Relaxed structures: I4/mmm K2MgH4(001) on Pm-3m BaSnO3(100)

5 cells of K2MgH4(001) on 5 of BaSnO3(100), with [210] along [012]; the film is strained by +3.4% and +3.4% in the plane and −1.3% along its normal. The learned potential PET-MAD placed the film on the substrate, for up to three pairs of terminations. DFT then relaxed up to 6 Å on each side of the interface, with the rest of the substrate held and the rest of the film rigid, and the same atoms of each slab alone.

The interface (25 Ba, 60 H, 30 K, 15 Mg, 75 O and 25 Sn atoms), relaxed in r2SCAN+rVV10:
230
Lattice="4.1233 8.2465 0 -8.2465 4.1233 0 0 0 51.2" pbc="T T F"
O -2.065 2.06 6.574
O -6.188 6.183 6.574
O -2.065 6.183 6.574
O 2.059 6.183 6.574
O -2.065 10.307 6.574
Ba -8.245 4.122 6.698
Ba -4.122 4.122 6.698
Ba 0.001 4.122 6.698
Ba -4.122 8.245 6.698
Ba 0.001 8.245 6.698
Sn -2.063 2.059 8.613
O 0 2.06 8.634
O -6.184 4.122 8.635
O -2.061 4.122 8.635
Sn -6.186 6.183 8.613
O -4.123 6.183 8.634
Sn -2.063 6.183 8.613
O 0 6.183 8.634
Sn 2.061 6.183 8.613
O -6.184 8.245 8.635
O -2.061 8.245 8.635
O 2.062 8.245 8.635
O -4.123 10.307 8.634
Sn -2.063 10.306 8.613
O 0 10.307 8.634
O -2.063 2.062 10.684
Ba -4.126 4.12 10.713
Ba -0.003 4.12 10.713
O -6.186 6.185 10.684
O -2.063 6.185 10.684
O 2.061 6.185 10.684
Ba -4.126 8.244 10.713
Ba -0.002 8.244 10.713
Ba 4.121 8.244 10.713
O -2.063 10.309 10.684
O -4.123 2.062 12.747
Sn -2.062 2.062 12.747
O 0 2.062 12.747
O -6.185 4.123 12.747
O -2.062 4.123 12.747
O 2.062 4.123 12.747
Sn -6.185 6.185 12.747
O -4.123 6.185 12.747
Sn -2.062 6.185 12.747
O 0 6.185 12.747
Sn 2.062 6.185 12.747
O -2.062 8.247 12.747
O 2.062 8.246 12.747
O -4.123 10.308 12.747
Sn -2.062 10.308 12.747
Ba 0 0 14.809
O -2.062 2.062 14.809
Ba -4.123 4.123 14.809
Ba 0 4.123 14.809
O -6.185 6.185 14.809
O -2.062 6.185 14.809
O 2.062 6.185 14.809
Ba -4.123 8.246 14.809
Ba 0 8.246 14.809
O -2.062 10.308 14.809
O -4.123 2.062 16.87
Sn -2.062 2.062 16.87
O 0 2.062 16.87
O -6.185 4.123 16.87
O -2.062 4.123 16.87
O 2.062 4.123 16.87
Sn -6.185 6.185 16.87
O -4.123 6.185 16.87
Sn -2.062 6.185 16.87
O 0 6.185 16.87
Sn 2.062 6.185 16.87
O -2.062 8.247 16.87
O 2.062 8.246 16.87
O -4.123 10.308 16.87
Sn -2.062 10.308 16.87
Ba 0 0 18.932
O -2.062 2.062 18.932
Ba -4.123 4.123 18.932
Ba 0 4.123 18.932
O -6.185 6.185 18.932
O -2.062 6.185 18.932
O 2.062 6.185 18.932
Ba -4.123 8.246 18.932
Ba 0 8.246 18.932
O -2.062 10.308 18.932
O -4.117 2.058 20.981
Sn -2.058 2.061 20.991
O 0.005 2.058 20.994
O -6.181 4.119 20.98
O -2.057 4.121 20.981
Sn -6.18 6.179 20.99
O -4.12 6.182 20.98
Sn -2.06 6.181 20.99
O 0.003 6.185 20.992
Sn 2.066 6.181 20.992
O -6.184 8.241 20.993
O -2.057 8.243 20.994
O 2.07 8.244 20.992
O -4.117 10.301 20.992
Sn -2.055 10.306 20.99
O -6.159 6.154 23.048
O -2.077 6.164 23.05
O 2.07 6.179 23.049
Ba -4.116 8.242 23.049
O -2.031 10.318 23.049
O -2.069 2.077 23.051
Ba -4.113 4.116 23.054
Ba 0.01 4.119 23.05
Ba 0.011 8.238 23.052
Ba -4.118 12.362 23.051
Sn -2.048 2.049 25.105
O -4.117 2.064 25.139
O 0.014 2.05 25.083
O -6.162 4.118 25.145
O -2.06 4.111 25.136
Sn -6.174 6.18 25.099
O -4.107 6.165 25.142
Sn -2.044 6.177 25.103
O 0.002 6.171 25.061
Sn 2.073 6.176 25.105
O -6.167 8.226 25.059
O -2.048 8.236 25.084
O 2.068 8.248 25.063
O -4.1 10.305 25.06
Sn -2.053 10.297 25.101
K -4.109 8.231 26.849
K -4.113 4.114 26.879
K 0.008 4.107 26.851
H 2.078 6.17 26.938
K 0.024 8.251 26.861
K -4.1 12.348 26.857
H -2.006 1.991 27.046
H -6.207 6.244 27.049
H -1.972 6.203 27.05
H -2.111 10.247 27.047
H 0.056 2.016 28.988
H -2.003 8.196 28.983
H -0.121 5.294 29.12
H -5.266 8.004 29.129
H 1.295 8.37 29.113
H -3.879 11.11 29.124
Mg -6.375 6.575 29.238
Mg -2.45 10.007 29.249
Mg -1.728 1.54 29.308
Mg -1.546 6.396 29.267
H -5.635 4.922 29.447
H -4.909 2.468 29.463
H -3.172 5.628 29.537
H -2.469 3.167 29.614
Mg -4.064 4.053 29.993
K 2.131 6.132 30.013
H -1.149 6.645 31.249
H -6.616 6.944 31.232
H -2.817 9.74 31.234
H -1.458 1.129 31.27
K -0.831 3.891 31.436
K -7.199 4.24 31.445
K -3.878 7.255 31.433
K -0.114 9.14 31.433
H -4.182 4.056 31.781
H -1.149 3.645 34.133
H -6.922 4.47 34.133
H 2.149 6.119 34.133
H -3.623 6.944 34.133
H -0.325 9.418 34.133
K -4.037 4.054 34.198
K -0.738 6.528 34.198
K -6.511 7.353 34.198
K 2.561 9.002 34.198
K -3.212 9.827 34.198
H 0.086 1.991 36.106
H -2.796 2.402 36.104
Mg -1.149 3.64 36.105
Mg -6.922 4.465 36.105
H 0.502 4.876 36.104
H -2.388 5.29 36.106
H -5.27 5.701 36.104
Mg 2.149 6.114 36.105
Mg -3.623 6.939 36.105
H 0.911 7.764 36.106
H -1.972 8.175 36.104
H -4.862 8.589 36.106
Mg -0.325 9.413 36.105
H -1.563 11.063 36.106
H -4.446 11.473 36.104
K -4.037 4.054 38.012
K -0.738 6.528 38.012
K -6.511 7.353 38.012
K 2.561 9.002 38.012
K -3.212 9.826 38.012
H -1.15 3.644 38.078
H -6.922 4.469 38.078
H 2.149 6.118 38.078
H -3.623 6.943 38.078
H -0.325 9.417 38.078
H -4.036 4.056 40.737
H -0.737 6.531 40.737
H -6.51 7.355 40.737
H 2.562 9.004 40.737
H -3.211 9.829 40.737
K -1.155 3.639 40.821
K -6.928 4.463 40.821
K 2.143 6.112 40.821
K -3.629 6.937 40.821
K -0.33 9.411 40.821
H 0.085 1.988 42.688
H -2.798 2.405 42.691
Mg -4.037 4.051 42.705
H 0.5 4.879 42.691
H -2.389 5.287 42.688
H -5.272 5.704 42.691
Mg -0.739 6.525 42.705
Mg -6.511 7.349 42.705
H 0.91 7.761 42.688
H -1.974 8.178 42.691
H -4.862 8.586 42.688
Mg 2.56 8.999 42.705
Mg -3.213 9.823 42.705
H -1.564 11.06 42.688
H -4.448 11.476 42.691
K -1.152 3.636 44.594
K -6.925 4.461 44.594
K 2.147 6.11 44.594
K -3.626 6.935 44.594
K -0.327 9.409 44.594
H -4.041 4.049 44.663
H -0.742 6.523 44.663
H -6.514 7.348 44.663
H 2.557 8.997 44.663
H -3.216 9.822 44.663

The strained slab of I4/mmm K2MgH4(001) alone (60 H, 30 K and 15 Mg atoms), relaxed in r2SCAN+rVV10:
105
Lattice="4.1233 8.2465 0 -8.2465 4.1233 0 0 0 30.24" pbc="T T F"
K -0.963 3.497 6.634
H -3.853 3.907 6.563
K -6.736 4.322 6.634
K 2.336 5.971 6.634
H -0.554 6.381 6.563
K -3.437 6.796 6.634
H -6.327 7.206 6.563
H 2.745 8.855 6.563
K -0.138 9.27 6.634
H -3.028 9.68 6.563
H 0.273 1.848 8.538
H -2.614 2.263 8.536
Mg -3.848 3.91 8.523
H 0.685 4.737 8.536
H -2.201 5.147 8.538
H -5.087 5.562 8.536
Mg -0.55 6.384 8.523
Mg -6.322 7.209 8.523
H 1.098 7.621 8.538
H -1.789 8.036 8.536
H -4.675 8.446 8.538
Mg 2.749 8.858 8.523
Mg -3.024 9.683 8.523
H -1.376 10.92 8.538
H -4.263 11.334 8.536
K -0.964 3.5 10.405
K -6.737 4.325 10.405
K 2.334 5.974 10.405
K -3.438 6.799 10.405
K -0.14 9.273 10.405
H -3.848 3.914 10.489
H -0.549 6.388 10.489
H -6.322 7.213 10.489
H 2.749 8.863 10.489
H -3.023 9.687 10.489
H -0.962 3.503 13.148
H -6.735 4.328 13.148
H 2.336 5.977 13.148
H -3.436 6.802 13.148
H -0.138 9.276 13.148
K -3.85 3.913 13.212
K -0.551 6.387 13.212
K -6.324 7.211 13.212
K 2.748 8.861 13.212
K -3.025 9.685 13.212
H 0.273 1.85 15.12
H -2.609 2.261 15.119
Mg -0.962 3.499 15.119
Mg -6.735 4.323 15.119
H 0.689 4.734 15.119
H -2.201 5.148 15.12
H -5.083 5.559 15.119
Mg 2.336 5.973 15.119
Mg -3.436 6.797 15.119
H 1.098 7.622 15.12
H -1.785 8.033 15.119
H -4.675 8.447 15.12
Mg -0.137 9.271 15.119
H -1.376 10.921 15.12
H -4.259 11.332 15.119
K -3.85 3.912 17.026
K -0.551 6.386 17.026
K -6.324 7.211 17.026
K 2.748 8.86 17.026
K -3.025 9.685 17.026
H -0.963 3.503 17.092
H -6.735 4.327 17.092
H 2.336 5.977 17.092
H -3.436 6.801 17.092
H -0.138 9.275 17.092
K -0.968 3.497 19.836
H -3.849 3.915 19.752
K -6.741 4.322 19.836
K 2.331 5.971 19.836
H -0.55 6.389 19.752
K -3.442 6.796 19.836
H -6.322 7.214 19.752
H 2.749 8.863 19.752
K -0.143 9.27 19.836
H -3.024 9.688 19.752
H 0.273 1.847 21.703
H -2.611 2.264 21.705
Mg -3.85 3.909 21.719
H 0.687 4.738 21.705
H -2.201 5.145 21.703
H -5.085 5.562 21.705
Mg -0.552 6.383 21.719
Mg -6.324 7.208 21.719
H 1.097 7.619 21.703
H -1.786 8.036 21.705
H -4.675 8.444 21.703
Mg 2.747 8.857 21.719
Mg -3.026 9.682 21.719
H -1.377 10.918 21.703
H -4.261 11.335 21.705
K -0.965 3.495 23.608
K -6.737 4.319 23.608
K 2.334 5.969 23.608
K -3.439 6.793 23.608
K -0.14 9.267 23.608
H -3.854 3.908 23.677
H -0.555 6.382 23.677
H -6.327 7.206 23.677
H 2.744 8.856 23.677
H -3.029 9.68 23.677

The interface (25 Ba, 60 H, 30 K, 15 Mg, 75 O and 25 Sn atoms), relaxed in r2SCAN+rVV10:
230
Lattice="4.1233 8.2465 0 -8.2465 4.1233 0 0 0 51.84" pbc="T T F"
O -0.001 2.059 6.737
O -6.182 4.122 6.737
O -2.059 4.122 6.737
O -4.124 6.182 6.737
O -0.001 6.182 6.737
O -6.182 8.245 6.737
O -2.059 8.245 6.737
O 2.064 8.245 6.737
O -4.124 10.306 6.737
O -0.001 10.306 6.737
Sn -2.063 2.06 6.755
Sn -6.187 6.184 6.755
Sn -2.063 6.184 6.755
Sn 2.06 6.184 6.755
Sn -2.063 10.307 6.755
Ba -4.125 4.12 8.728
Ba -0.002 4.12 8.728
Ba -4.125 8.243 8.728
Ba -0.002 8.243 8.728
Ba 4.122 8.243 8.728
O -2.062 2.061 8.782
O -6.185 6.184 8.782
O -2.062 6.184 8.782
O 2.062 6.184 8.782
O -2.062 10.307 8.782
O -4.123 2.061 10.838
Sn -2.061 2.06 10.844
O 0.001 2.061 10.838
O -6.183 4.122 10.838
O -2.059 4.122 10.838
Sn -6.184 6.183 10.844
O -4.123 6.184 10.838
Sn -2.061 6.183 10.844
O 0.001 6.184 10.838
Sn 2.062 6.183 10.844
O -6.183 8.245 10.838
O -2.059 8.245 10.838
O 2.064 8.245 10.838
O -4.122 10.308 10.838
Sn -2.061 10.306 10.844
Ba 0 0 12.898
O -2.062 2.062 12.898
Ba -4.123 4.123 12.898
Ba 0 4.123 12.898
O -6.185 6.185 12.898
O -2.062 6.185 12.898
O 2.062 6.185 12.898
Ba -4.123 8.246 12.898
Ba 0 8.246 12.898
O -2.062 10.308 12.898
O -4.123 2.062 14.96
Sn -2.062 2.062 14.96
O 0 2.062 14.96
O -6.185 4.123 14.96
O -2.062 4.123 14.96
O 2.062 4.123 14.96
Sn -6.185 6.185 14.96
O -4.123 6.185 14.96
Sn -2.062 6.185 14.96
O 0 6.185 14.96
Sn 2.062 6.185 14.96
O -2.062 8.247 14.96
O 2.062 8.246 14.96
O -4.123 10.308 14.96
Sn -2.062 10.308 14.96
Ba 0 0 17.021
O -2.062 2.062 17.021
Ba -4.123 4.123 17.021
Ba 0 4.123 17.021
O -6.185 6.185 17.021
O -2.062 6.185 17.021
O 2.062 6.185 17.021
Ba -4.123 8.246 17.021
Ba 0 8.246 17.021
O -2.062 10.308 17.021
O -4.123 2.062 19.083
Sn -2.062 2.062 19.083
O 0 2.062 19.083
O -6.185 4.123 19.083
O -2.062 4.123 19.083
O 2.062 4.123 19.083
Sn -6.185 6.185 19.083
O -4.123 6.185 19.083
Sn -2.062 6.185 19.083
O 0 6.185 19.083
Sn 2.062 6.185 19.083
O -2.062 8.247 19.083
O 2.062 8.246 19.083
O -4.123 10.308 19.083
Sn -2.062 10.308 19.083
Ba -0.004 0.005 21.12
O -2.074 2.051 21.139
Ba -4.118 4.127 21.12
Ba 0 4.124 21.118
O -6.171 6.177 21.138
O -2.07 6.195 21.141
O 2.068 6.196 21.14
Ba -4.128 8.243 21.119
Ba 0.004 8.242 21.12
O -2.061 10.306 21.148
O 0.012 2.051 23.141
Sn -2.041 2.065 23.218
O -6.177 4.126 23.212
O -2.074 4.112 23.154
Sn -6.189 6.203 23.215
O -4.123 6.188 23.186
Sn -2.06 6.165 23.221
O -0.013 6.198 23.164
Sn 2.044 6.183 23.219
O -2.065 8.244 23.222
O 2.06 8.246 23.185
O -6.173 8.261 23.153
O -4.125 10.313 23.216
Sn -2.061 10.312 23.212
O 0.004 10.302 23.219
Ba -4.199 4.144 25.117
Ba 0.01 4.127 25.128
Ba -4.045 8.225 25.106
Ba 0.013 8.325 25.105
Ba -4.151 12.295 25.116
O -6.176 6.26 25.247
O -1.974 2.039 25.251
O -2.09 6.106 25.261
O 1.993 6.204 25.257
O -2.058 10.315 25.266
H 0.059 4.239 28.012
H -5.558 4.944 28.026
H -2.547 7.664 28.021
H 0.752 9.883 28.028
K -2.012 10.408 27.997
H -4.775 10.988 28.021
K -0.533 1.494 28.098
K -2.683 4.885 28.068
K 0.67 6.986 28.123
K -5.44 7.809 28.149
Mg -3.307 1.763 29.98
H 1.264 2.576 29.964
H -1.613 3.041 29.958
H -4.469 3.395 30.039
H -7.337 3.845 30.026
Mg 0.048 4.242 30.018
Mg -5.69 5 29.98
H 1.73 5.453 29.969
H -1.146 5.919 29.96
H -4.06 6.314 29.992
Mg -2.428 7.609 29.988
H 2.125 8.37 29.992
H -0.791 8.769 30.032
H -3.666 9.219 30.022
Mg -4.819 10.87 29.99
K -0.358 1.356 31.883
K -2.835 4.665 31.881
K 0.48 7.141 31.885
K -5.297 7.95 31.887
K -1.999 10.432 31.913
H -3.23 1.762 31.961
H 0.054 4.247 31.968
H -5.703 5.08 31.961
H 3.357 6.732 31.966
H -2.425 7.541 31.965
H -0.352 1.364 34.638
H -2.826 4.662 34.638
H 0.473 7.136 34.638
H -5.3 7.961 34.638
H -2.001 10.435 34.638
K -3.239 1.773 34.703
K 0.06 4.247 34.703
K -5.713 5.071 34.703
K 3.358 6.721 34.703
K -2.414 7.545 34.703
Mg -0.352 1.359 36.61
H -1.59 3.009 36.611
H -4.473 3.419 36.609
H -7.363 3.833 36.611
Mg -2.826 4.658 36.61
H 1.709 5.483 36.611
H -1.174 5.893 36.609
H -4.064 6.307 36.611
H -6.947 6.718 36.609
Mg 0.473 7.132 36.61
Mg -5.3 7.956 36.61
H 2.125 8.367 36.609
H -0.765 8.781 36.611
H -3.648 9.192 36.609
Mg -2.001 10.43 36.61
K -3.239 1.772 38.517
K 0.06 4.246 38.517
K -5.713 5.071 38.517
K 3.358 6.72 38.517
K -2.414 7.545 38.517
H -0.352 1.363 38.583
H -2.826 4.661 38.583
H 0.473 7.135 38.583
H -5.3 7.96 38.583
H -2.001 10.434 38.583
H -3.238 1.775 41.242
H 0.061 4.249 41.242
H -5.712 5.074 41.242
H 3.359 6.723 41.242
H -2.413 7.548 41.242
K -0.357 1.357 41.326
K -2.831 4.656 41.326
K 0.467 7.13 41.326
K -5.305 7.954 41.326
K -2.007 10.428 41.326
Mg -3.24 1.769 43.21
H 1.298 2.598 43.196
H -1.591 3.006 43.193
H -4.474 3.423 43.196
H -7.363 3.83 43.193
Mg 0.059 4.243 43.21
Mg -5.714 5.068 43.21
H 1.708 5.48 43.193
H -1.176 5.896 43.196
H -4.065 6.304 43.193
Mg 3.358 6.717 43.21
Mg -2.415 7.542 43.21
H 2.123 8.37 43.196
H -0.766 8.778 43.193
H -3.65 9.195 43.196
K -0.354 1.355 45.099
K -2.828 4.653 45.099
K 0.47 7.127 45.099
K -5.302 7.952 45.099
K -2.004 10.426 45.099
H -3.243 1.768 45.167
H 0.056 4.242 45.167
H -5.717 5.067 45.167
H 3.354 6.716 45.167
H -2.418 7.541 45.167
